Relaxed structures: GaP/In0.0625Al0.9375As0.0625P0.9375 on In0.0625Al0.9375P(001)

Each layer is strained to the substrate's lattice, and an alloy is one quasirandom cell.

Bulk In0.0625Al0.9375As0.0625P0.9375, strained in its (001) plane (In0.0625Al0.9375As0.0625P0.9375), relaxed in r2SCAN+rVV10:
{"group": "Pm", "cell": {"a": 7.764, "b": 7.764, "c": 11.021, "beta": 90.0}, "sites": [["Al", "1a", 0.5, 0, 0.0621], ["Al", "1a", 0.5051, 0, 0.5654], ["Al", "1a", 0.9948, 0, 0.5657], ["Al", "1b", 0.5003, 0.5, 0.5625], ["Al", "1b", 0.5008, 0.5, 0.0616], ["Al", "1b", 0.9992, 0.5, 0.0618], ["Al", "1b", 0.9997, 0.5, 0.5628], ["Al", "2c", 0.2517, 0.2521, 0.8105], ["Al", "2c", 0.2522, 0.257, 0.3115], ["Al", "2c", 0.7478, 0.252, 0.3147], ["Al", "2c", 0.7483, 0.2529, 0.8113], ["As", "1a", 0.2499, 0, 0.4375], ["In", "1a", 0.0002, 0, 0.0625], ["P", "1a", 0.2624, 0, 0.9297], ["P", "1a", 0.7377, 0, 0.9297], ["P", "1a", 0.7499, 0, 0.4375], ["P", "1b", 0.2499, 0.5, 0.9375], ["P", "1b", 0.2514, 0.5, 0.4398], ["P", "1b", 0.7486, 0.5, 0.4396], ["P", "1b", 0.7501, 0.5, 0.9375], ["P", "2c", 0.5008, 0.2524, 0.6865], ["P", "2c", 0.5011, 0.2507, 0.1864], ["P", "2c", 0.9989, 0.2633, 0.1943], ["P", "2c", 0.9992, 0.2511, 0.6885]]}

A superlattice of the two layers (22 Al, 2 As, 24 Ga, 2 In and 46 P atoms), relaxed in r2SCAN:
96
Lattice="7.764 0 0 0 7.764 0 0 0 32.6947" pbc="T T T"
Ga 0 3.92 0.689
Ga 3.882 3.886 0.693
Ga 0 7.726 0.679
Ga 3.882 7.76 0.658
P 1.94 3.89 2.033
P 5.824 3.89 2.033
P 1.946 7.756 2.018
P 5.818 7.756 2.018
Ga 1.939 1.938 3.363
Ga 5.825 1.938 3.363
Ga 1.947 5.826 3.378
Ga 5.817 5.826 3.378
P 0 1.939 4.711
P 3.882 1.94 4.709
P 0 5.825 4.714
P 3.882 5.824 4.727
Ga 0 0.001 6.057
Ga 3.882 0.004 6.063
Ga 0 3.881 6.057
Ga 3.882 3.878 6.063
P 1.938 0.001 7.403
P 5.826 0.001 7.403
P 1.939 3.881 7.408
P 5.825 3.881 7.408
Ga 1.938 5.826 8.75
Ga 5.826 5.826 8.75
Ga 1.937 1.938 8.751
Ga 5.827 1.938 8.751
P 0 1.938 10.103
P 3.882 1.932 10.088
P 0 5.826 10.104
P 3.882 5.832 10.088
Ga 3.882 0 11.45
Ga 0 3.881 11.445
Ga 3.882 3.882 11.412
Ga 0 0.001 11.457
P 1.944 0.001 12.806
P 5.82 0.001 12.806
P 1.961 3.88 12.767
P 5.803 3.88 12.767
Ga 1.961 1.959 14.135
Ga 5.803 1.959 14.136
Ga 1.958 5.805 14.129
Ga 5.806 5.805 14.129
P 0 2.04 15.44
P 0 5.725 15.437
P 3.882 1.942 15.528
P 3.882 5.821 15.51
In 0 0.001 16.893
Al 0 3.883 16.887
Al 3.882 3.892 16.878
Al 3.882 7.754 16.879
P 1.948 3.892 18.251
P 5.816 3.892 18.251
P 2.047 7.754 18.339
P 5.717 7.754 18.339
Al 1.998 1.958 19.624
Al 5.766 1.958 19.624
Al 1.958 5.806 19.662
Al 5.806 5.806 19.662
As 0 1.941 21.006
P 3.882 1.953 21.037
P 0 5.822 21.009
P 3.882 5.812 21.035
Al 0 3.921 22.413
Al 3.882 3.884 22.385
Al 0 7.724 22.415
Al 3.882 7.762 22.386
P 1.958 3.888 23.745
P 5.806 3.888 23.745
P 1.949 7.758 23.766
P 5.815 7.758 23.766
Al 1.957 1.954 25.106
Al 5.807 1.954 25.106
Al 1.962 5.81 25.114
Al 5.802 5.81 25.114
P 0 2.036 26.416
P 0 5.729 26.418
P 3.882 1.939 26.5
P 3.882 5.825 26.499
In 0 0.002 27.881
Al 0 3.882 27.868
Al 3.882 3.889 27.86
Al 3.882 7.757 27.866
P 1.948 3.891 29.232
P 5.816 3.891 29.232
P 2.049 7.755 29.328
P 5.715 7.755 29.328
Al 2.004 1.962 30.607
Al 5.76 1.962 30.607
Al 1.959 5.802 30.647
Al 5.805 5.802 30.647
As 0 1.944 31.974
P 3.882 1.962 32.022
P 0 5.819 31.981
P 3.882 5.801 32.017
